Relaxed structures: bilayer In2Te5

The layers stand free in vacuum.

One layer alone (In2Te5), relaxed in r2SCAN+rVV10:
7
Lattice="4.3081 -0.0003 0 -2.1546 8.3042 0 0 0 25.92" pbc="T T F"
Te 2.22 5.668 14.322
Te 2.215 1.671 14.64
In -2.094 8.237 15.268
Te 0.056 5.085 16.385
In 2.215 1.933 17.503
Te 0.061 0.193 18.132
Te 2.22 4.501 18.449
